Relaxed surfaces of ScV3O9 (C2/m)

Miller indices refer to the conventional cell with roughly a = 9.3 Å, b = 10.6 Å, c = 6.6 Å, beta = 111.6°. A slab's termination, or an adsorbate's site, needn't be the most stable one. Unless it was free, the lattice is the bulk crystal's, which may come from another functional.

A (10-1) slab with H added as an adsorbate (1 H, 54 O, 6 Sc and 18 V atoms, net moment 1 μB), relaxed in r2SCAN+U with the first 26 atoms held:
79
Lattice="9.1764 0 0 0 10.5235 0 0 0 23.5612" pbc="T T F"
O 7.311 6.998 6.275
O 0.174 8.701 6.339
O 0.166 1.664 6.38
O 7.472 3.469 6.377
O 0.369 5.273 6.416
O 7.375 10.46 6.359
O 4.835 2.995 6.791
O 4.766 7.496 6.835
V 0.227 0.032 6.941
V 0.327 3.583 6.96
V 0.382 7.09 6.998
O 1.975 3.17 7.091
O 2.133 10.482 7.103
O 4.757 10.517 7.16
Sc 3.313 1.669 7.392
O 2.005 7.282 7.394
V 6.266 3.45 7.509
V 6.246 7.046 7.485
Sc 3.348 8.822 7.49
V 6.403 10.499 7.677
O 6.185 5.248 7.977
O 6.643 1.719 8.242
O 6.605 8.775 8.248
O 8.952 0.033 8.465
O 8.981 3.643 8.529
O 8.788 7 8.489
O 3.717 1.709 9.375
O 3.803 5.259 9.465
O 3.804 8.831 9.454
O 5.963 3.427 9.562
O 5.943 7.077 9.628
O 6.234 10.519 9.756
V 5.95 5.252 10.129
V 6.328 1.787 10.228
O 1.308 2.06 10.3
O 1.351 8.434 10.267
V 6.299 8.714 10.252
Sc 9.059 6.855 10.484
Sc 9.084 3.687 10.555
O 1.367 5.281 10.559
O 7.798 5.255 10.601
V 2.815 1.791 10.826
O 7.806 2.047 10.887
V 3.104 5.26 10.922
O 7.799 8.491 10.87
V 2.832 8.72 10.858
O 2.871 0.005 11.343
O 3.155 3.507 11.518
O 3.183 7.012 11.537
O 5.143 5.227 11.565
O 5.311 1.705 11.656
O 5.326 8.835 11.711
O 0.285 3.624 12.613
O 0.219 6.931 12.573
O 0.155 10.428 12.627
O 2.493 1.737 12.857
O 2.519 8.797 12.86
O 2.927 5.255 13.207
V 2.751 0.012 13.393
Sc 5.8 1.696 13.569
V 2.873 3.48 13.571
V 2.872 7.06 13.589
Sc 5.772 8.838 13.616
O 4.397 0.022 13.925
O 7.261 3.09 13.941
O 7.172 7.348 13.915
O 7.043 0.027 14.004
V 8.868 3.574 14.144
V 8.814 7.005 14.098
V 8.883 10.411 14.143
O 4.334 3.039 14.235
O 4.319 7.508 14.292
O 1.755 0.017 14.719
O 8.773 5.262 14.694
O 1.688 7.058 14.74
O 8.984 8.796 14.743
O 1.702 3.445 14.772
O 9.072 1.724 14.957
H 0.799 1.746 15.312

A (10-1) slab with H added as an adsorbate (1 H, 54 O, 6 Sc and 18 V atoms, net moment 1 μB), relaxed in r2SCAN+U with the first 26 atoms held:
79
Lattice="9.1764 0 0 0 10.5235 0 0 0 23.5612" pbc="T T F"
O 7.311 6.998 6.275
O 0.174 8.701 6.339
O 0.166 1.664 6.38
O 7.472 3.469 6.377
O 0.369 5.273 6.416
O 7.375 10.46 6.359
O 4.835 2.995 6.791
O 4.766 7.496 6.835
V 0.227 0.032 6.941
V 0.327 3.583 6.96
V 0.382 7.09 6.998
O 1.975 3.17 7.091
O 2.133 10.482 7.103
O 4.757 10.517 7.16
Sc 3.313 1.669 7.392
O 2.005 7.282 7.394
V 6.266 3.45 7.509
V 6.246 7.046 7.485
Sc 3.348 8.822 7.49
V 6.403 10.499 7.677
O 6.185 5.248 7.977
O 6.643 1.719 8.242
O 6.605 8.775 8.248
O 8.952 0.033 8.465
O 8.981 3.643 8.529
O 8.788 7 8.489
O 3.792 1.701 9.351
O 3.877 8.809 9.435
O 3.819 5.282 9.46
O 5.949 3.493 9.555
O 5.954 7.003 9.625
O 6.251 10.517 9.773
V 6.1 5.253 10.129
V 6.318 1.788 10.223
O 1.348 2.019 10.216
O 1.394 8.449 10.206
V 6.289 8.726 10.247
O 1.369 5.304 10.466
Sc 9.155 6.901 10.474
Sc 0.036 3.628 10.622
O 7.799 5.243 10.588
V 2.853 1.784 10.788
O 7.798 2.077 10.843
O 7.791 8.478 10.824
V 2.875 8.724 10.832
V 3.081 5.261 10.887
O 2.923 10.517 11.28
O 3.184 3.507 11.419
O 5.291 5.216 11.531
O 3.226 7.013 11.491
O 5.316 1.721 11.619
O 5.34 8.819 11.686
O 0.25 6.939 12.518
O 0.497 3.629 12.57
O 0.148 10.444 12.633
O 2.486 1.722 12.786
O 2.517 8.793 12.809
O 2.905 5.261 13.112
V 2.737 0.012 13.37
V 2.777 3.48 13.531
Sc 5.793 1.726 13.589
V 2.866 7.061 13.55
Sc 5.785 8.836 13.642
O 7.246 3.024 13.81
O 4.377 0.014 13.897
O 7.177 7.404 13.866
O 7.007 0.013 14.002
O 4.268 3.042 14.147
V 8.865 3.561 14.113
V 8.831 7.009 14.062
V 8.852 10.424 14.152
O 4.312 7.495 14.258
O 8.77 5.34 14.624
O 1.773 0.037 14.702
O 1.688 7.078 14.702
O 1.707 3.439 14.797
O 8.983 8.828 14.763
O 9.025 1.691 15
H 0.72 1.716 15.424

A (10-1) slab with H added as an adsorbate (1 H, 54 O, 6 Sc and 18 V atoms, net moment 1 μB), relaxed in r2SCAN+U with the first 26 atoms held:
79
Lattice="9.1764 0 0 0 10.5235 0 0 0 23.5612" pbc="T T F"
O 7.311 6.998 6.275
O 0.174 8.701 6.339
O 0.166 1.664 6.38
O 7.472 3.469 6.377
O 0.369 5.273 6.416
O 7.375 10.46 6.359
O 4.835 2.995 6.791
O 4.766 7.496 6.835
V 0.227 0.032 6.941
V 0.327 3.583 6.96
V 0.382 7.09 6.998
O 1.975 3.17 7.091
O 2.133 10.482 7.103
O 4.757 10.517 7.16
Sc 3.313 1.669 7.392
O 2.005 7.282 7.394
V 6.266 3.45 7.509
V 6.246 7.046 7.485
Sc 3.348 8.822 7.49
V 6.403 10.499 7.677
O 6.185 5.248 7.977
O 6.643 1.719 8.242
O 6.605 8.775 8.248
O 8.952 0.033 8.465
O 8.981 3.643 8.529
O 8.788 7 8.489
O 3.763 1.707 9.37
O 3.869 8.841 9.433
O 3.853 5.219 9.511
O 5.963 3.487 9.563
O 5.927 7.004 9.631
O 6.257 10.522 9.764
V 6.088 5.256 10.14
V 6.321 1.785 10.232
O 1.4 8.454 10.216
V 6.277 8.726 10.242
O 1.334 2.033 10.263
O 1.371 5.275 10.486
Sc 9.162 6.914 10.514
Sc 0.004 3.64 10.557
O 7.806 5.258 10.562
V 2.842 1.773 10.818
O 7.775 8.469 10.832
V 2.883 8.718 10.84
O 7.803 2.072 10.851
V 3.078 5.258 10.926
O 2.906 10.521 11.315
O 3.252 7.008 11.446
O 3.187 3.483 11.483
O 5.335 1.698 11.64
O 5.335 5.196 11.562
O 5.316 8.857 11.662
O 0.343 6.967 12.531
O 0.288 3.655 12.581
O 0.234 10.522 12.623
O 2.539 8.773 12.825
O 2.498 1.731 12.851
O 3.01 5.243 13.073
V 2.717 10.509 13.394
V 2.91 3.462 13.541
O 7.081 7.206 13.541
Sc 5.844 1.641 13.605
V 2.935 7.05 13.586
Sc 5.845 8.829 13.608
O 4.353 0.006 13.897
O 7.261 3.071 13.892
V 8.69 7.03 13.993
O 6.983 10.516 14.002
V 8.853 3.601 14.126
V 8.96 10.439 14.146
O 4.352 3.008 14.228
O 4.394 7.529 14.263
O 1.741 3.522 14.729
O 8.724 5.257 14.676
O 8.891 8.574 14.721
O 1.746 10.457 14.747
O 1.867 6.96 14.778
O 9.091 1.796 14.974
H 0.813 1.829 15.335

A (10-1) slab with H added as an adsorbate (1 H, 54 O, 6 Sc and 18 V atoms, net moment 1 μB), relaxed in r2SCAN+U with the first 26 atoms held:
79
Lattice="9.1764 0 0 0 10.5235 0 0 0 23.5612" pbc="T T F"
O 7.311 6.998 6.275
O 0.174 8.701 6.339
O 0.166 1.664 6.38
O 7.472 3.469 6.377
O 0.369 5.273 6.416
O 7.375 10.46 6.359
O 4.835 2.995 6.791
O 4.766 7.496 6.835
V 0.227 0.032 6.941
V 0.327 3.583 6.96
V 0.382 7.09 6.998
O 1.975 3.17 7.091
O 2.133 10.482 7.103
O 4.757 10.517 7.16
Sc 3.313 1.669 7.392
O 2.005 7.282 7.394
V 6.266 3.45 7.509
V 6.246 7.046 7.485
Sc 3.348 8.822 7.49
V 6.403 10.499 7.677
O 6.185 5.248 7.977
O 6.643 1.719 8.242
O 6.605 8.775 8.248
O 8.952 0.033 8.465
O 8.981 3.643 8.529
O 8.788 7 8.489
O 3.709 1.701 9.372
O 3.81 5.264 9.498
O 3.798 8.833 9.455
O 5.937 3.429 9.557
O 5.938 7.078 9.637
O 6.231 10.518 9.756
V 5.932 5.25 10.142
V 6.301 1.789 10.223
O 1.308 2.061 10.302
O 1.343 8.421 10.265
V 6.301 8.713 10.257
Sc 9.045 6.842 10.476
Sc 9.073 3.68 10.565
O 7.79 5.249 10.598
O 1.352 5.284 10.572
V 2.815 1.794 10.828
O 7.769 2.056 10.897
V 3.085 5.249 10.944
O 7.8 8.486 10.88
V 2.819 8.73 10.853
O 2.85 0.003 11.341
O 3.148 3.505 11.509
O 3.193 7.019 11.545
O 5.26 1.705 11.636
O 5.161 5.228 11.597
O 5.34 8.845 11.723
O 0.146 0.018 12.575
O 0.279 3.541 12.611
O 0.193 6.914 12.587
O 2.493 8.783 12.844
O 2.493 1.733 12.875
O 2.905 5.276 13.176
V 2.72 0.006 13.402
Sc 5.748 1.728 13.549
V 2.89 7.058 13.541
V 2.839 3.462 13.603
Sc 5.82 8.904 13.622
O 4.364 0.004 13.942
O 6.986 0.068 13.93
O 7.142 3.242 13.857
H 6.573 6.378 13.984
O 7.035 7.227 14.037
V 8.871 0.001 14.087
V 8.793 3.446 14.118
V 9.013 6.985 14.167
O 4.319 7.487 14.246
O 4.312 3.041 14.269
O 8.856 8.775 14.626
O 8.973 1.733 14.699
O 8.785 5.298 14.676
O 1.662 7.075 14.733
O 1.709 10.48 14.7
O 1.725 3.5 14.801

A (10-1) slab with H added as an adsorbate (1 H, 54 O, 6 Sc and 18 V atoms, net moment 1 μB), relaxed in r2SCAN+U with the first 26 atoms held:
79
Lattice="9.1764 0 0 0 10.5235 0 0 0 23.5612" pbc="T T F"
O 7.311 6.998 6.275
O 0.174 8.701 6.339
O 0.166 1.664 6.38
O 7.472 3.469 6.377
O 0.369 5.273 6.416
O 7.375 10.46 6.359
O 4.835 2.995 6.791
O 4.766 7.496 6.835
V 0.227 0.032 6.941
V 0.327 3.583 6.96
V 0.382 7.09 6.998
O 1.975 3.17 7.091
O 2.133 10.482 7.103
O 4.757 10.517 7.16
Sc 3.313 1.669 7.392
O 2.005 7.282 7.394
V 6.266 3.45 7.509
V 6.246 7.046 7.485
Sc 3.348 8.822 7.49
V 6.403 10.499 7.677
O 6.185 5.248 7.977
O 6.643 1.719 8.242
O 6.605 8.775 8.248
O 8.952 0.033 8.465
O 8.981 3.643 8.529
O 8.788 7 8.489
O 3.768 1.701 9.348
O 3.855 8.817 9.445
O 5.94 3.498 9.526
O 4.009 5.303 9.587
O 5.967 6.998 9.621
O 6.274 -0.001 9.785
V 6.108 5.267 10.019
V 6.327 1.8 10.224
O 1.297 1.91 10.189
O 1.349 8.539 10.2
V 6.304 8.751 10.266
O 7.727 5.217 10.512
O 1.327 5.319 10.474
Sc 0.092 6.917 10.464
Sc 0.198 3.627 10.555
V 2.817 1.773 10.792
O 7.796 2.132 10.813
O 7.803 8.471 10.8
V 2.84 8.759 10.85
V 3.157 5.278 10.987
O 2.962 0.004 11.347
O 3.041 3.435 11.428
O 3.152 7.119 11.547
O 5.331 1.728 11.627
O 5.32 5.173 11.65
O 5.387 8.818 11.721
H 5.8 4.879 12.445
O 0.044 6.854 12.529
O 0.301 3.566 12.579
O 0.089 10.488 12.603
O 2.434 1.723 12.834
O 2.402 8.837 12.862
O 2.95 5.279 13.08
V 2.679 0.034 13.428
Sc 5.765 1.712 13.592
O 7.016 3.353 13.565
V 2.813 3.465 13.562
V 2.815 7.094 13.551
Sc 5.762 8.875 13.699
O 4.329 0.024 13.947
O 6.944 0.041 14.005
V 8.647 3.477 14.033
O 7.081 7.346 13.999
V 8.736 6.941 14.103
V 8.856 10.486 14.133
O 4.311 3.022 14.189
O 4.234 7.548 14.292
O 1.656 0.098 14.727
O 8.818 1.887 14.698
O 8.682 5.254 14.67
O 1.585 7.035 14.661
O 8.906 8.848 14.671
O 1.777 3.541 14.788

A (10-1) slab with H added as an adsorbate (1 H, 54 O, 6 Sc and 18 V atoms, net moment 1 μB), relaxed in r2SCAN+U with the first 26 atoms held:
79
Lattice="9.1764 0 0 0 10.5235 0 0 0 23.5612" pbc="T T F"
O 7.311 6.998 6.275
O 0.174 8.701 6.339
O 0.166 1.664 6.38
O 7.472 3.469 6.377
O 0.369 5.273 6.416
O 7.375 10.46 6.359
O 4.835 2.995 6.791
O 4.766 7.496 6.835
V 0.227 0.032 6.941
V 0.327 3.583 6.96
V 0.382 7.09 6.998
O 1.975 3.17 7.091
O 2.133 10.482 7.103
O 4.757 10.517 7.16
Sc 3.313 1.669 7.392
O 2.005 7.282 7.394
V 6.266 3.45 7.509
V 6.246 7.046 7.485
Sc 3.348 8.822 7.49
V 6.403 10.499 7.677
O 6.185 5.248 7.977
O 6.643 1.719 8.242
O 6.605 8.775 8.248
O 8.952 0.033 8.465
O 8.981 3.643 8.529
O 8.788 7 8.489
O 3.73 1.7 9.364
O 3.81 8.802 9.459
O 5.907 3.464 9.56
O 5.957 7.035 9.637
O 3.943 5.311 9.713
O 6.213 -0.001 9.764
V 5.989 5.292 10.092
V 6.274 1.812 10.221
O 1.313 2.038 10.274
O 1.347 8.424 10.27
V 6.281 8.76 10.265
O 1.358 5.295 10.501
Sc 9.05 6.867 10.498
Sc 9.104 3.653 10.582
O 7.809 5.236 10.582
V 2.817 1.784 10.821
O 7.785 8.523 10.846
O 7.753 2.068 10.868
V 2.823 8.727 10.868
V 3 5.257 11.054
O 2.87 10.522 11.321
O 3.15 3.5 11.491
O 5.262 1.698 11.624
O 3.195 7.035 11.582
O 5.336 8.831 11.711
O 5.412 5.143 11.788
H 5.966 4.782 12.501
O 0.344 3.55 12.59
O 0.158 6.888 12.561
O 0.15 10.485 12.618
O 2.483 1.737 12.845
O 2.454 8.807 12.868
O 2.899 5.27 13.106
V 2.693 0.025 13.42
Sc 5.773 1.697 13.563
O 7.061 3.321 13.576
V 2.849 3.451 13.605
V 2.833 7.091 13.593
Sc 5.783 8.855 13.669
O 4.344 0.01 13.927
O 6.968 0.031 13.968
V 8.692 3.464 14.042
O 7.136 7.352 13.958
V 8.785 6.949 14.113
V 8.871 10.491 14.137
O 4.348 3.02 14.232
O 4.271 7.525 14.306
O 1.707 0.086 14.734
O 8.86 1.86 14.709
O 8.723 5.251 14.657
O 1.628 7.051 14.728
O 8.934 8.859 14.697
O 1.799 3.512 14.823

A (10-1) slab with H added as an adsorbate (1 H, 54 O, 6 Sc and 18 V atoms, net moment 1 μB), relaxed in r2SCAN+U with the first 26 atoms held:
79
Lattice="9.1764 0 0 0 10.5235 0 0 0 23.5612" pbc="T T F"
O 7.311 6.998 6.275
O 0.174 8.701 6.339
O 0.166 1.664 6.38
O 7.472 3.469 6.377
O 0.369 5.273 6.416
O 7.375 10.46 6.359
O 4.835 2.995 6.791
O 4.766 7.496 6.835
V 0.227 0.032 6.941
V 0.327 3.583 6.96
V 0.382 7.09 6.998
O 1.975 3.17 7.091
O 2.133 10.482 7.103
O 4.757 10.517 7.16
Sc 3.313 1.669 7.392
O 2.005 7.282 7.394
V 6.266 3.45 7.509
V 6.246 7.046 7.485
Sc 3.348 8.822 7.49
V 6.403 10.499 7.677
O 6.185 5.248 7.977
O 6.643 1.719 8.242
O 6.605 8.775 8.248
O 8.952 0.033 8.465
O 8.981 3.643 8.529
O 8.788 7 8.489
O 3.793 1.7 9.346
O 3.869 8.806 9.446
O 3.84 5.301 9.499
O 5.941 3.497 9.554
O 5.963 7.007 9.634
O 6.245 10.514 9.771
V 6.094 5.255 10.137
V 6.3 1.786 10.212
O 1.363 2.032 10.235
O 1.383 8.446 10.213
V 6.3 8.727 10.259
O 1.362 5.298 10.489
Sc 9.151 6.895 10.478
Sc 0.022 3.616 10.596
O 7.803 5.238 10.569
V 2.873 1.79 10.798
O 7.776 2.074 10.84
O 7.81 8.487 10.821
V 2.86 8.736 10.839
V 3.074 5.261 10.915
O 2.919 10.522 11.281
O 3.201 3.516 11.414
O 3.233 7.026 11.507
O 5.277 1.718 11.593
O 5.329 5.228 11.56
O 5.388 8.82 11.718
O 0.184 6.921 12.544
O 0.209 0.081 12.584
O 0.42 3.563 12.566
O 2.564 1.74 12.808
O 2.509 8.792 12.814
O 2.956 5.271 13.088
V 2.743 0.015 13.386
Sc 5.801 1.756 13.547
V 2.913 7.065 13.531
O 7.154 3.231 13.61
V 2.874 3.47 13.574
Sc 5.862 8.925 13.673
O 6.985 0.088 13.895
O 4.388 10.513 13.909
V 8.896 0.05 14.096
V 8.781 3.482 14.054
H 6.563 6.399 14.15
V 9.005 7.018 14.144
O 7.039 7.24 14.123
O 4.366 3.057 14.219
O 4.342 7.506 14.237
O 8.889 8.872 14.605
O 1.772 0.028 14.698
O 8.937 1.782 14.747
O 8.769 5.125 14.666
O 1.708 7.043 14.701
O 1.825 3.481 14.797

A (10-1) slab with H added as an adsorbate (1 H, 54 O, 6 Sc and 18 V atoms, net moment 1 μB), relaxed in r2SCAN+U with the first 26 atoms held:
79
Lattice="9.1764 0 0 0 10.5235 0 0 0 23.5612" pbc="T T F"
O 7.311 6.998 6.275
O 0.174 8.701 6.339
O 0.166 1.664 6.38
O 7.472 3.469 6.377
O 0.369 5.273 6.416
O 7.375 10.46 6.359
O 4.835 2.995 6.791
O 4.766 7.496 6.835
V 0.227 0.032 6.941
V 0.327 3.583 6.96
V 0.382 7.09 6.998
O 1.975 3.17 7.091
O 2.133 10.482 7.103
O 4.757 10.517 7.16
Sc 3.313 1.669 7.392
O 2.005 7.282 7.394
V 6.266 3.45 7.509
V 6.246 7.046 7.485
Sc 3.348 8.822 7.49
V 6.403 10.499 7.677
O 6.185 5.248 7.977
O 6.643 1.719 8.242
O 6.605 8.775 8.248
O 8.952 0.033 8.465
O 8.981 3.643 8.529
O 8.788 7 8.489
O 3.788 1.689 9.351
O 3.847 8.824 9.447
O 3.832 5.312 9.486
O 5.94 3.493 9.557
O 5.956 7.01 9.626
O 6.258 10.514 9.764
V 6.096 5.257 10.129
V 6.309 1.784 10.216
O 1.362 2.043 10.241
O 1.371 8.461 10.235
V 6.298 8.726 10.256
O 1.368 5.291 10.494
Sc 9.154 6.898 10.485
Sc 0.021 3.627 10.59
O 7.804 5.241 10.568
V 2.872 1.804 10.803
O 7.788 2.073 10.837
O 7.799 8.473 10.838
V 3.085 5.266 10.912
V 2.854 8.744 10.85
O 2.908 0.01 11.312
O 3.224 3.515 11.403
O 5.317 5.234 11.541
O 3.222 7.036 11.504
O 5.301 1.687 11.606
O 5.359 8.839 11.693
O 0.208 6.871 12.545
O 0.218 0.06 12.612
O 0.412 3.573 12.577
O 2.546 1.762 12.824
O 2.497 8.799 12.838
O 3.008 5.273 13.081
V 2.72 0.035 13.383
O 7.106 3.305 13.491
V 2.913 7.056 13.541
Sc 5.833 1.703 13.561
V 2.93 3.478 13.597
Sc 5.836 8.903 13.656
O 4.354 0.01 13.895
O 7.227 7.439 13.933
O 6.978 0.035 14.008
V 8.69 3.504 14.007
V 8.958 0.113 14.138
V 8.826 6.922 14.103
O 4.416 3.007 14.231
O 4.334 7.523 14.258
O 1.744 0.07 14.73
O 8.718 5.258 14.679
O 1.71 7.01 14.692
O 8.899 1.972 14.754
O 1.916 3.56 14.83
O 9.082 8.742 14.917
H 0.81 8.715 15.265

A (10-1) slab (54 O, 6 Sc and 18 V atoms), relaxed in r2SCAN+U with the first 26 atoms held:
78
Lattice="9.1764 0 0 0 10.5235 0 0 0 23.5612" pbc="T T F"
O 7.311 6.998 6.275
O 0.174 8.701 6.339
O 0.166 1.664 6.38
O 7.472 3.469 6.377
O 0.369 5.273 6.416
O 7.375 10.46 6.359
O 4.835 2.995 6.791
O 4.766 7.496 6.835
V 0.227 0.032 6.941
V 0.327 3.583 6.96
V 0.382 7.09 6.998
O 1.975 3.17 7.091
O 2.133 10.482 7.103
O 4.757 10.517 7.16
Sc 3.313 1.669 7.392
O 2.005 7.282 7.394
V 6.266 3.45 7.509
V 6.246 7.046 7.485
Sc 3.348 8.822 7.49
V 6.403 10.499 7.677
O 6.185 5.248 7.977
O 6.643 1.719 8.242
O 6.605 8.775 8.248
O 8.952 0.033 8.465
O 8.981 3.643 8.529
O 8.788 7 8.489
O 3.794 1.709 9.351
O 3.863 8.816 9.444
O 3.835 5.299 9.5
O 5.946 3.494 9.557
O 5.957 7.008 9.63
O 6.246 10.516 9.771
V 6.093 5.257 10.135
V 6.309 1.786 10.218
O 1.362 2.042 10.237
O 1.379 8.457 10.221
V 6.295 8.726 10.257
O 1.361 5.288 10.499
Sc 9.152 6.9 10.484
Sc 0.017 3.628 10.58
O 7.804 5.24 10.566
V 2.871 1.8 10.801
O 7.789 2.07 10.839
O 7.803 8.483 10.825
V 2.86 8.741 10.842
V 3.077 5.27 10.922
O 2.922 0.01 11.287
O 3.208 3.52 11.429
O 3.222 7.033 11.502
O 5.305 1.712 11.614
O 5.324 5.226 11.552
O 5.371 8.818 11.706
O 0.19 6.886 12.536
O 0.379 3.525 12.574
O 0.219 10.495 12.599
O 2.567 1.752 12.81
O 2.526 8.807 12.818
O 2.985 5.279 13.088
V 2.766 0.028 13.383
Sc 5.821 1.705 13.569
V 2.923 3.482 13.575
V 2.901 7.075 13.552
O 7.165 3.243 13.672
Sc 5.852 8.859 13.665
O 4.415 0.009 13.896
O 7.037 0.045 13.955
O 7.198 7.36 13.979
V 8.789 3.436 14.067
V 8.845 6.944 14.106
V 8.94 10.494 14.122
O 4.403 3.031 14.224
O 4.333 7.531 14.266
O 8.801 5.253 14.647
O 1.8 0.069 14.703
O 8.997 1.826 14.726
O 1.697 7.061 14.686
O 9.006 8.866 14.684
O 1.858 3.526 14.784
